Relaxed structures from a DFT study of these cases:
- interstitial H in MoP (P-6m2)
- a neutral Mo vacancy in MoP (P-6m2)
- H trapped at a vacancy of Mo in MoP (P-6m2)
- a neutral P vacancy in MoP (P-6m2)
- H trapped at a vacancy of P in MoP (P-6m2)
- H migration by the interstitial mechanism in MoP (P-6m2)

They can include metastable forms, forms that only their symmetry keeps from distorting, and reference structures, such as a clean host or a free molecule. Many lattices were held, and may come from another functional. Learned potentials proposed many of the starting structures, and made any amorphous part.

A perfect crystal (MoP), loosely relaxed in r2SCAN+rVV10 with the lattice free:
{"group": "P-6m2", "cell": {"a": 3.229, "c": 3.183}, "sites": [["Mo", "1a", 0, 0, 0], ["P", "1f", "2/3", "1/3", 0.5]]}

A perfect crystal (P), loosely relaxed in RPBE with the lattice free:
{"group": "Cmce", "cell": {"a": 3.318, "b": 14.514, "c": 4.752}, "sites": [["P", "8f", 0, 0.0722, 0.093]]}

A perfect crystal (P), loosely relaxed in r2SCAN+rVV10 with the lattice free:
{"group": "Cmce", "cell": {"a": 3.301, "b": 10.681, "c": 4.464}, "sites": [["P", "8f", 0, 0.0991, 0.0852]]}

A supercell (1 H, 64 Mo and 64 P atoms), relaxed in r2SCAN:
129
Lattice="0 0 12.725 12.9422 0 0 -6.4711 11.2082 0" pbc="T T T"
Mo 0.001 0.008 -0.001
Mo 3.246 0.005 -0.001
Mo 6.472 0 -0.001
Mo 9.698 0.005 -0.001
Mo -1.615 2.799 -0.001
Mo 1.619 2.799 -0.001
Mo 4.854 2.801 -0.001
Mo 8.089 2.801 -0.001
Mo -3.237 5.606 -0.001
Mo 0.002 5.603 -0.001
Mo 3.239 5.605 -0.001
Mo 6.472 5.592 -0.001
Mo -4.845 8.401 -0.001
Mo -1.62 8.406 -0.001
Mo 1.622 8.405 -0.001
Mo 4.847 8.401 -0.001
P -0.001 1.872 1.596
P 3.237 1.873 1.591
P 6.47 1.869 1.592
P 9.704 1.873 1.591
P -1.619 4.671 1.588
P 1.617 4.67 1.589
P 4.85 4.666 1.591
P 8.091 4.667 1.591
P 6.47 7.438 1.614
P -3.233 7.471 1.596
P -0.001 7.472 1.588
P 3.232 7.471 1.596
P -4.824 10.292 1.614
P -1.614 10.274 1.591
P 1.612 10.274 1.591
P 4.823 10.292 1.614
Mo 0.001 0 3.177
Mo 3.247 0.005 3.185
Mo 6.472 -0.001 3.182
Mo 9.698 0.005 3.185
Mo -1.617 2.804 3.181
Mo 1.62 2.804 3.181
Mo 4.854 2.801 3.182
Mo 8.09 2.801 3.182
Mo -3.233 5.601 3.181
Mo 0.001 5.603 3.18
Mo 3.235 5.601 3.181
Mo 6.472 5.592 3.185
Mo -4.852 8.405 3.177
Mo -1.614 8.405 3.181
Mo 1.616 8.405 3.181
Mo 4.854 8.406 3.177
P -0.001 1.869 4.771
P 3.234 1.872 4.775
P 6.47 1.868 4.772
P 9.706 1.872 4.775
P -1.617 4.671 4.771
P 1.615 4.671 4.771
P 4.849 4.669 4.775
P 8.091 4.669 4.775
P -3.236 7.472 4.771
P -0.001 7.471 4.771
P 3.234 7.473 4.771
P 6.47 7.471 4.773
P -4.853 10.275 4.773
P -1.616 10.272 4.775
P 1.614 10.273 4.775
P 4.851 10.276 4.773
Mo 0.001 0 6.362
Mo 3.238 0 6.362
Mo 6.472 -0.001 6.362
Mo 9.706 0 6.362
Mo -1.615 2.803 6.362
Mo 1.617 2.802 6.362
Mo 4.855 2.801 6.362
Mo 8.09 2.801 6.362
Mo -3.232 5.604 6.362
Mo 0.001 5.604 6.362
Mo 3.235 5.605 6.362
Mo 6.472 5.602 6.362
Mo -4.852 8.405 6.362
Mo -1.616 8.403 6.362
Mo 1.619 8.403 6.362
Mo 4.854 8.406 6.362
P 3.234 1.872 7.948
P 9.706 1.872 7.949
P 4.849 4.669 7.948
P 8.091 4.669 7.949
P -1.616 10.272 7.949
P 1.614 10.272 7.949
P -0.001 1.869 7.953
P 6.47 1.868 7.951
P -1.617 4.671 7.953
P 1.615 4.671 7.952
P -3.236 7.472 7.953
P -0.001 7.471 7.953
P 3.234 7.473 7.952
P 6.47 7.471 7.951
P -4.853 10.275 7.951
P 4.851 10.276 7.951
Mo 0.001 0 9.546
Mo 3.247 0.005 9.539
Mo 6.472 -0.001 9.541
Mo 9.698 0.005 9.539
Mo -1.617 2.804 9.543
Mo 1.62 2.804 9.542
Mo 4.854 2.802 9.541
Mo 8.09 2.802 9.541
Mo -3.233 5.601 9.543
Mo 0.001 5.603 9.544
Mo 3.235 5.601 9.542
Mo 6.472 5.592 9.539
Mo -4.852 8.405 9.546
Mo -1.614 8.405 9.543
Mo 1.616 8.405 9.543
Mo 4.854 8.405 9.546
P 0 1.872 11.128
P 3.237 1.873 11.132
P 6.47 1.869 11.132
P 9.704 1.873 11.133
P -1.619 4.671 11.135
P 1.617 4.671 11.135
P 4.85 4.666 11.132
P 8.091 4.667 11.133
P 6.47 7.437 11.109
P -3.233 7.471 11.128
P -0.001 7.472 11.135
P 3.232 7.47 11.128
P -4.824 10.292 11.109
P -1.614 10.274 11.132
P 1.612 10.274 11.133
P 4.822 10.292 11.109
H 6.473 9.339 12.72

A supercell (63 Mo and 64 P atoms), relaxed in r2SCAN:
127
Lattice="0 0 12.725 12.9422 0 0 -6.4711 11.2082 0" pbc="T T T"
Mo -1.617 2.806 -0.001
Mo 1.616 2.806 -0.001
Mo 4.843 2.794 -0.001
Mo 8.098 2.796 -0.001
Mo -3.232 5.606 -0.001
Mo 0.001 5.603 -0.001
Mo 3.231 5.606 -0.001
Mo 6.472 5.616 -0.001
Mo -4.847 8.403 -0.001
Mo -1.616 8.404 -0.001
Mo 1.619 8.405 -0.001
Mo 4.848 8.405 -0.001
Mo -3.23 11.203 -0.001
Mo -0.001 11.203 -0.001
Mo 3.232 11.204 -0.001
P -0.001 1.82 1.593
P 3.215 1.857 1.577
P 6.47 1.869 1.587
P 9.724 1.857 1.577
P -1.611 4.674 1.592
P 1.61 4.673 1.593
P 4.853 4.669 1.586
P 8.087 4.669 1.587
P -3.229 7.477 1.593
P 0 7.471 1.593
P 3.228 7.476 1.592
P 6.47 7.494 1.577
P -4.895 10.298 1.592
P -1.62 10.265 1.593
P 1.617 10.265 1.592
P 4.893 10.298 1.593
Mo -1.61 2.804 3.178
Mo 1.61 2.804 3.178
Mo 4.845 2.797 3.177
Mo 8.096 2.797 3.177
Mo -3.234 5.603 3.178
Mo 0.001 5.605 3.184
Mo 3.234 5.604 3.178
Mo 6.47 5.612 3.177
Mo -4.847 8.412 3.178
Mo -1.615 8.404 3.184
Mo 1.617 8.403 3.184
Mo 4.847 8.411 3.178
Mo -6.47 11.207 3.161
Mo -3.238 11.199 3.178
Mo 0.001 11.206 3.178
Mo 3.236 11.198 3.178
P -0.002 1.884 4.776
P 3.233 1.868 4.769
P 6.469 1.872 4.765
P 9.704 1.868 4.768
P -1.623 4.671 4.771
P 1.621 4.67 4.772
P 4.854 4.668 4.764
P 8.084 4.668 4.765
P -3.238 7.468 4.77
P -0.001 7.472 4.78
P 3.236 7.468 4.772
P 6.469 7.473 4.769
P -4.841 10.266 4.778
P -1.616 10.277 4.77
P 1.614 10.277 4.771
P 4.838 10.266 4.776
Mo -0.001 -0.001 6.362
Mo 3.243 0.001 6.362
Mo 6.471 0.003 6.362
Mo 9.7 0.003 6.362
Mo 1.623 2.806 6.362
Mo 4.856 2.803 6.362
Mo 8.087 2.802 6.362
Mo 11.318 2.804 6.362
Mo 0.001 5.6 6.362
Mo 3.241 5.6 6.362
Mo 6.471 5.6 6.362
Mo 9.703 5.601 6.362
Mo -1.62 8.406 6.362
Mo 1.621 8.406 6.362
Mo 4.852 8.398 6.362
Mo 8.091 8.397 6.362
P -0.002 1.884 7.948
P -0.001 7.471 7.943
P -4.841 10.266 7.946
P 4.838 10.266 7.948
P 3.233 1.868 7.954
P 6.469 1.872 7.959
P 9.704 1.868 7.956
P -1.623 4.671 7.952
P 1.621 4.67 7.952
P 4.854 4.668 7.959
P 8.084 4.668 7.959
P -3.238 7.468 7.953
P 3.236 7.468 7.952
P 6.469 7.472 7.955
P -1.616 10.277 7.953
P 1.614 10.277 7.953
Mo -1.61 2.805 9.546
Mo 1.61 2.804 9.545
Mo 4.845 2.797 9.546
Mo 8.096 2.797 9.546
Mo -3.234 5.603 9.545
Mo 0.001 5.604 9.539
Mo 3.235 5.604 9.546
Mo 6.47 5.612 9.546
Mo -4.847 8.411 9.545
Mo -1.615 8.404 9.539
Mo 1.617 8.403 9.539
Mo 4.847 8.411 9.545
Mo -3.238 11.199 9.545
Mo 0.001 11.206 9.545
Mo 3.236 11.198 9.546
Mo -6.47 11.206 9.563
P -0.001 1.821 11.13
P 3.215 1.857 11.146
P 6.47 1.869 11.136
P 9.724 1.857 11.147
P -1.611 4.674 11.132
P 1.61 4.673 11.131
P 4.853 4.669 11.138
P 8.087 4.669 11.137
P -3.229 7.477 11.13
P 0 7.471 11.13
P 3.229 7.476 11.131
P 6.47 7.494 11.147
P -4.895 10.297 11.132
P -1.62 10.264 11.13
P 1.617 10.265 11.132
P 4.893 10.298 11.13

A supercell (1 H, 63 Mo and 64 P atoms), relaxed in r2SCAN:
128
Lattice="0 0 12.725 12.9422 0 0 -6.4711 11.2082 0" pbc="T T T"
Mo 6.47 -0.001 0
Mo 9.739 0.01 0
H 11.384 0.899 0
Mo 1.626 2.811 0
Mo 4.842 2.795 0
Mo 8.084 2.804 0
Mo 11.331 2.768 0
Mo -3.236 5.604 0
Mo -0.004 5.594 0
Mo 3.232 5.605 0
Mo 6.471 5.616 0
Mo -4.842 8.398 0
Mo -1.614 8.403 0
Mo 1.624 8.413 0
Mo 4.849 8.394 0
Mo -3.223 11.202 0
P 0.028 1.839 1.617
P 3.22 1.855 1.58
P 6.463 1.869 1.589
P 9.685 1.88 1.612
P -1.613 4.664 1.597
P 1.611 4.675 1.593
P 4.853 4.67 1.589
P 8.083 4.676 1.589
P -3.225 7.475 1.595
P 0.002 7.47 1.59
P 3.227 7.474 1.593
P 6.474 7.491 1.58
P -4.888 10.294 1.593
P -1.616 10.263 1.595
P 1.625 10.272 1.596
P 4.892 10.263 1.617
Mo -1.61 2.804 3.179
Mo 1.62 2.81 3.184
Mo 4.845 2.797 3.18
Mo 8.083 2.804 3.184
Mo -3.235 5.603 3.18
Mo 0.001 5.603 3.183
Mo 3.233 5.604 3.179
Mo 6.471 5.613 3.18
Mo -4.843 8.409 3.179
Mo -1.613 8.403 3.184
Mo 1.618 8.404 3.183
Mo 4.846 8.399 3.184
Mo -6.466 11.204 3.159
Mo -3.233 11.197 3.179
Mo 0.001 11.207 3.18
Mo 3.237 11.199 3.179
P 0.001 1.883 4.778
P 3.236 1.865 4.773
P 6.465 1.869 4.771
P 9.702 1.87 4.773
P -1.622 4.67 4.772
P 1.62 4.673 4.775
P 4.853 4.669 4.766
P 8.084 4.674 4.771
P -3.235 7.468 4.771
P 0 7.471 4.778
P 3.233 7.467 4.775
P 6.473 7.472 4.773
P -4.838 10.265 4.777
P -1.615 10.274 4.771
P 1.615 10.277 4.772
P 4.841 10.264 4.778
Mo 6.472 0 6.363
Mo 9.702 0.001 6.362
Mo 1.625 2.806 6.363
Mo 4.854 2.804 6.363
Mo 8.083 2.804 6.362
Mo 11.32 2.804 6.362
Mo 0 5.602 6.363
Mo 3.241 5.6 6.363
Mo 6.47 5.601 6.363
Mo 9.706 5.602 6.363
Mo -4.848 8.397 6.363
Mo -1.616 8.405 6.363
Mo 1.619 8.406 6.363
Mo 4.853 8.396 6.363
Mo -6.469 11.206 6.363
Mo -3.226 11.207 6.363
P 0.001 1.883 7.947
P 1.62 4.673 7.95
P 0.001 7.471 7.947
P 3.233 7.467 7.95
P -4.838 10.265 7.948
P 4.841 10.264 7.947
P 3.236 1.865 7.952
P 6.465 1.869 7.954
P 9.702 1.87 7.952
P -1.622 4.67 7.953
P 4.853 4.669 7.959
P 8.084 4.674 7.954
P -3.235 7.468 7.954
P 6.473 7.472 7.952
P -1.615 10.274 7.954
P 1.615 10.277 7.953
Mo -1.61 2.804 9.547
Mo 1.62 2.81 9.541
Mo 4.845 2.797 9.546
Mo 8.084 2.804 9.541
Mo -3.235 5.603 9.546
Mo 0.001 5.603 9.542
Mo 3.233 5.604 9.546
Mo 6.471 5.612 9.546
Mo -4.843 8.409 9.546
Mo -1.613 8.402 9.541
Mo 1.618 8.404 9.542
Mo 4.846 8.399 9.541
Mo -3.233 11.197 9.546
Mo 0.001 11.207 9.546
Mo 3.237 11.199 9.546
Mo -6.466 11.204 9.567
P 0.029 1.839 11.108
P 3.22 1.855 11.145
P 6.463 1.869 11.137
P 9.684 1.879 11.113
P -1.613 4.664 11.129
P 1.611 4.675 11.132
P 4.853 4.669 11.136
P 8.083 4.676 11.137
P -3.225 7.475 11.13
P 0.002 7.47 11.135
P 3.227 7.474 11.132
P 6.474 7.491 11.145
P -4.888 10.294 11.133
P -1.616 10.263 11.13
P 1.625 10.272 11.129
P 4.892 10.263 11.108

A supercell (64 Mo and 63 P atoms), relaxed in r2SCAN:
127
Lattice="0 0 12.725 12.9422 0 0 -6.4711 11.2082 0" pbc="T T T"
Mo 6.473 0.001 0.002
Mo 4.847 2.796 0.005
Mo 8.097 2.797 0.004
Mo -3.228 5.599 0.004
Mo 3.229 5.598 0.005
Mo 6.472 5.603 0.002
Mo -4.852 8.413 0.005
Mo -1.619 8.403 0.002
Mo 1.62 8.404 0.002
Mo 4.855 8.414 0.005
P 3.171 1.879 1.591
P 6.471 1.872 1.591
P 9.77 1.88 1.591
P -1.598 4.609 1.591
P 1.595 4.608 1.591
P 4.846 4.666 1.59
P 8.095 4.666 1.591
P -3.24 7.47 1.591
P -0.001 7.455 1.591
P 3.238 7.47 1.591
P 6.47 7.479 1.591
P -4.896 10.323 1.591
P -1.631 10.281 1.591
P 1.631 10.282 1.591
P 4.896 10.325 1.59
Mo 0.003 0.011 3.213
Mo 3.216 0.01 3.183
Mo 6.473 0.001 3.18
Mo 9.728 0.011 3.183
Mo -1.61 2.797 3.214
Mo 1.61 2.793 3.214
Mo 4.847 2.796 3.177
Mo 8.097 2.797 3.177
Mo -3.228 5.599 3.177
Mo 0 5.579 3.183
Mo 3.229 5.598 3.177
Mo 6.472 5.603 3.18
Mo -4.852 8.413 3.176
Mo -1.618 8.403 3.18
Mo 1.62 8.404 3.179
Mo 4.855 8.414 3.176
P -0.001 1.869 4.704
P 3.224 1.885 4.769
P 6.47 1.869 4.767
P 9.717 1.886 4.769
P -1.629 4.651 4.769
P 1.626 4.65 4.769
P 4.85 4.668 4.763
P 8.09 4.668 4.763
P -3.237 7.472 4.767
P 0 7.461 4.768
P 3.235 7.472 4.767
P 6.47 7.475 4.763
P -4.875 10.275 4.769
P -1.627 10.279 4.767
P 1.627 10.279 4.768
P 4.874 10.276 4.769
Mo 0.001 0.021 6.367
Mo 3.226 0.005 6.363
Mo 9.718 0.005 6.363
Mo -1.598 2.79 6.367
Mo 1.6 2.789 6.367
Mo 4.854 2.803 6.361
Mo 8.091 2.803 6.362
Mo 0.001 5.591 6.363
Mo 3.237 5.602 6.361
Mo 6.472 5.603 6.359
Mo 9.706 5.601 6.362
Mo -1.616 8.405 6.361
Mo 1.618 8.405 6.36
Mo 4.856 8.405 6.361
Mo 8.088 8.404 6.361
Mo 0.001 11.206 6.361
P -0.001 1.868 7.953
P 3.228 1.873 7.953
P 6.471 1.864 7.953
P 9.713 1.873 7.953
P -1.619 4.661 7.953
P 1.618 4.661 7.953
P 4.853 4.671 7.953
P 8.087 4.671 7.953
P -3.232 7.473 7.953
P -0.001 7.465 7.953
P 3.231 7.474 7.953
P 6.47 7.471 7.953
P -4.862 10.277 7.953
P -1.625 10.278 7.953
P 1.623 10.277 7.953
P 4.861 10.277 7.953
Mo 0.001 0.021 9.539
Mo 3.226 0.005 9.544
Mo 9.718 0.005 9.543
Mo -1.598 2.79 9.539
Mo 1.599 2.789 9.539
Mo 4.854 2.803 9.545
Mo 8.091 2.803 9.545
Mo 0.001 5.591 9.544
Mo 3.237 5.602 9.545
Mo 6.472 5.603 9.548
Mo 9.706 5.601 9.545
Mo -1.616 8.405 9.546
Mo 1.618 8.405 9.546
Mo 4.856 8.405 9.545
Mo 8.088 8.404 9.545
Mo 0.001 11.206 9.546
P 3.223 1.885 11.137
P 6.47 1.869 11.14
P 9.717 1.886 11.137
P 1.626 4.65 11.137
P -1.629 4.651 11.137
P 4.85 4.668 11.144
P 8.09 4.668 11.143
P -3.237 7.471 11.139
P -0.001 7.461 11.139
P 3.235 7.471 11.14
P 6.47 7.475 11.143
P -4.875 10.275 11.137
P -1.627 10.279 11.139
P 1.627 10.279 11.139
P 4.874 10.276 11.137
P -0.002 1.868 11.202
Mo 0.003 0.01 12.692
Mo 3.216 0.01 12.723
Mo 9.728 0.011 12.723
Mo -1.609 2.796 12.692
Mo 1.61 2.793 12.693
Mo 0 5.579 12.723

A supercell (1 H, 64 Mo and 63 P atoms), relaxed in r2SCAN:
128
Lattice="0 0 12.725 12.9422 0 0 -6.4711 11.2082 0" pbc="T T T"
Mo 3.217 0.01 0
Mo 6.472 0 0.002
Mo 9.727 0.011 0
Mo 4.846 2.795 0.004
Mo 8.099 2.796 0.004
Mo -3.226 5.597 0.004
Mo 0 5.58 0
Mo 3.227 5.597 0.004
Mo 6.472 5.603 0.002
Mo -4.852 8.415 0.004
Mo -1.618 8.404 0.002
Mo 1.619 8.405 0.003
Mo 4.855 8.416 0.004
H -0.003 1.868 0.905
P 3.177 1.878 1.592
P 6.471 1.87 1.592
P 9.764 1.879 1.593
P -1.6 4.613 1.593
P 1.597 4.613 1.593
P 4.846 4.666 1.587
P 8.094 4.666 1.588
P -3.238 7.47 1.592
P -0.001 7.456 1.592
P 3.236 7.471 1.591
P 6.47 7.479 1.588
P -4.892 10.318 1.592
P -1.632 10.281 1.593
P 1.63 10.282 1.592
P 4.891 10.32 1.593
Mo 0.003 0.002 3.214
Mo 3.215 0.011 3.183
Mo 6.472 0.001 3.18
Mo 9.729 0.012 3.183
Mo -1.616 2.8 3.214
Mo 1.617 2.797 3.214
Mo 4.849 2.797 3.176
Mo 8.095 2.798 3.176
Mo -3.229 5.599 3.176
Mo 0 5.578 3.183
Mo 3.23 5.598 3.176
Mo 6.473 5.602 3.178
Mo -4.852 8.411 3.176
Mo -1.619 8.404 3.18
Mo 1.62 8.404 3.18
Mo 4.855 8.412 3.176
P -0.001 1.868 4.704
P 3.226 1.886 4.771
P 6.47 1.869 4.767
P 9.715 1.886 4.77
P -1.63 4.652 4.77
P 1.628 4.652 4.77
P 4.852 4.669 4.762
P 8.089 4.669 4.762
P -3.237 7.471 4.767
P -0.001 7.463 4.767
P 3.235 7.471 4.766
P 6.47 7.473 4.762
P -4.875 10.272 4.771
P -1.626 10.278 4.768
P 1.625 10.278 4.768
P 4.873 10.273 4.77
Mo 0.001 0.018 6.368
Mo 3.229 0.003 6.362
Mo 9.714 0.002 6.362
Mo -1.6 2.791 6.367
Mo 1.602 2.791 6.368
Mo 4.856 2.804 6.361
Mo 8.088 2.804 6.361
Mo 0.001 5.595 6.362
Mo 3.24 5.603 6.361
Mo 6.472 5.603 6.36
Mo 9.704 5.602 6.361
Mo -1.616 8.405 6.361
Mo 1.618 8.405 6.361
Mo 4.856 8.402 6.361
Mo 8.088 8.401 6.361
Mo 0.001 11.206 6.361
P -0.001 1.868 7.946
P 3.234 1.87 7.949
P 9.707 1.87 7.949
P -1.62 4.667 7.949
P 1.619 4.667 7.949
P -4.857 10.273 7.949
P 4.856 10.273 7.949
P 6.471 1.864 7.956
P 4.854 4.671 7.955
P 8.086 4.67 7.954
P -3.233 7.473 7.956
P 0 7.467 7.953
P 3.232 7.473 7.956
P 6.47 7.47 7.955
P -1.623 10.276 7.953
P 1.621 10.276 7.954
Mo 0.001 0.007 9.532
Mo 3.228 0.003 9.544
Mo 9.715 0.003 9.544
Mo -1.61 2.797 9.532
Mo 1.612 2.796 9.532
Mo 4.851 2.802 9.546
Mo 8.093 2.802 9.546
Mo 0.001 5.594 9.544
Mo 3.236 5.6 9.546
Mo 6.472 5.603 9.549
Mo 9.708 5.599 9.545
Mo -1.616 8.405 9.546
Mo 1.617 8.405 9.546
Mo 4.856 8.407 9.546
Mo 8.087 8.406 9.546
Mo 0.001 11.206 9.546
P -0.001 1.867 11.121
P 3.218 1.882 11.139
P 6.47 1.868 11.14
P 9.722 1.882 11.139
P -1.623 4.648 11.139
P 1.621 4.648 11.139
P 4.849 4.668 11.145
P 8.092 4.668 11.145
P -3.236 7.471 11.139
P -0.001 7.462 11.14
P 3.235 7.472 11.14
P 6.47 7.476 11.145
P -4.875 10.28 11.139
P -1.627 10.279 11.139
P 1.625 10.279 11.14
P 4.873 10.281 11.139
Mo 0.002 0.047 12.709
Mo -1.576 2.777 12.709
Mo 1.577 2.776 12.71

A supercell (1 H, 64 Mo and 63 P atoms), relaxed in r2SCAN:
128
Lattice="0 0 12.725 12.9422 0 0 -6.4711 11.2082 0" pbc="T T T"
Mo 0.002 0.033 0.013
Mo 3.222 0.013 0.001
Mo 6.472 0.002 0.001
Mo 9.721 0.013 0.001
Mo 4.849 2.796 0.003
Mo 8.096 2.797 0.003
Mo -3.228 5.598 0.004
Mo 3.229 5.597 0.004
Mo 6.472 5.601 0.001
Mo -4.85 8.402 0.003
Mo -1.617 8.403 0.001
Mo 1.618 8.403 0.002
Mo 4.853 8.403 0.003
H 0.009 1.198 1.59
P 3.177 1.883 1.59
P 6.471 1.873 1.59
P 9.765 1.884 1.59
P -1.597 4.609 1.591
P 1.594 4.609 1.59
P 4.846 4.665 1.59
P 8.094 4.665 1.59
P -3.234 7.465 1.591
P -0.001 7.454 1.59
P 3.232 7.466 1.59
P 6.47 7.471 1.591
P -4.871 10.285 1.59
P -1.627 10.28 1.591
P 1.626 10.28 1.59
P 4.87 10.287 1.591
Mo 0.002 0.033 3.168
Mo 3.222 0.013 3.18
Mo 6.472 0.002 3.18
Mo 9.721 0.013 3.18
Mo -1.607 2.801 3.213
Mo 1.608 2.799 3.212
Mo 4.849 2.796 3.178
Mo 8.096 2.797 3.178
Mo -3.228 5.598 3.177
Mo 0 5.578 3.183
Mo 3.229 5.597 3.177
Mo 6.472 5.601 3.18
Mo -4.85 8.402 3.178
Mo -1.617 8.403 3.18
Mo 1.618 8.403 3.179
Mo 4.853 8.403 3.178
P -0.001 1.878 4.719
P 3.222 1.887 4.774
P 6.47 1.868 4.77
P 9.718 1.887 4.772
P -1.63 4.653 4.771
P 1.627 4.652 4.771
P 4.85 4.668 4.764
P 8.09 4.668 4.764
P -3.236 7.471 4.768
P -0.001 7.461 4.768
P 3.234 7.471 4.768
P 6.47 7.473 4.764
P -4.87 10.281 4.756
P -1.626 10.278 4.767
P 1.624 10.278 4.767
P 4.868 10.282 4.755
Mo 0.001 0.014 6.356
Mo 3.227 0.003 6.361
Mo 9.716 0.002 6.361
Mo -1.6 2.793 6.369
Mo 1.601 2.793 6.37
Mo 4.854 2.803 6.362
Mo 8.09 2.803 6.362
Mo 0.001 5.594 6.362
Mo 3.238 5.603 6.362
Mo 6.472 5.603 6.359
Mo 9.705 5.603 6.363
Mo -4.856 8.409 6.359
Mo -1.617 8.406 6.361
Mo 1.618 8.406 6.36
Mo 4.857 8.409 6.359
Mo 0.001 11.205 6.361
P -0.001 1.867 7.953
P 3.23 1.871 7.953
P 6.47 1.864 7.953
P 9.711 1.871 7.953
P -1.62 4.665 7.953
P 1.619 4.665 7.953
P 4.854 4.671 7.953
P 8.086 4.671 7.953
P -3.236 7.477 7.953
P -0.001 7.466 7.953
P 3.235 7.477 7.953
P 6.47 7.474 7.953
P -4.861 10.277 7.953
P -1.624 10.277 7.953
P 1.622 10.277 7.953
P 4.859 10.278 7.953
Mo 3.227 0.003 9.545
Mo 9.716 0.002 9.545
Mo -1.6 2.793 9.537
Mo 1.601 2.793 9.536
Mo 4.854 2.803 9.544
Mo 8.09 2.803 9.544
Mo 0.001 5.594 9.544
Mo 3.238 5.603 9.544
Mo 6.472 5.603 9.546
Mo 9.705 5.602 9.543
Mo -4.856 8.409 9.547
Mo -1.617 8.406 9.545
Mo 1.618 8.406 9.546
Mo 4.857 8.409 9.547
Mo 0.001 11.205 9.545
Mo 0.001 0.014 9.55
P 3.222 1.887 11.133
P 6.47 1.868 11.136
P 9.718 1.887 11.133
P -1.63 4.652 11.135
P 1.627 4.652 11.135
P 4.85 4.668 11.142
P 8.09 4.668 11.142
P -3.236 7.471 11.138
P -0.001 7.461 11.138
P 3.234 7.471 11.138
P 6.47 7.473 11.142
P -1.626 10.278 11.139
P 1.624 10.278 11.139
P -0.001 1.878 11.187
P -4.87 10.281 11.15
P 4.868 10.282 11.151
Mo -1.607 2.801 12.693
Mo 1.608 2.799 12.694
Mo 0 5.578 12.723
